Relaxed crystal structures

MnFeSb (F-43m), relaxed in r2SCAN:
{"group": "F-43m", "cell": {"a": 6.012}, "sites": [["Mn", "4b", 0.5, 0.5, 0.5], ["Fe", "4c", 0.25, 0.25, 0.25], ["Sb", "4a", 0, 0, 0]]}

Mn4Fe4Si7 (I4/mmm), relaxed in r2SCAN:
{"group": "I4/mmm", "cell": {"a": 12.48, "c": 4.754}, "sites": [["Mn", "8h", 0.1345, 0.1345, 0], ["Mn", "8j", 0.3155, 0.5, 0], ["Fe", "16k", 0.1511, 0.6511, 0.25], ["Si", "4e", 0, 0, 0.2488], ["Si", "8i", 0.2869, 0, 0], ["Si", "8j", 0.0949, 0.5, 0], ["Si", "8h", 0.2992, 0.2992, 0]]}

Mn2Fe3Si5 (P4/mnc), relaxed in r2SCAN:
{"group": "P4/mnc", "cell": {"a": 10.196, "c": 4.84}, "sites": [["Mn", "8h", 0.0113, 0.2244, 0], ["Fe", "8h", 0.3839, 0.3546, 0], ["Fe", "4d", 0, 0.5, 0.25], ["Si", "8g", 0.1804, 0.6804, 0.25], ["Si", "4e", 0, 0, 0.2395], ["Si", "8h", 0.1888, 0.4479, 0]]}
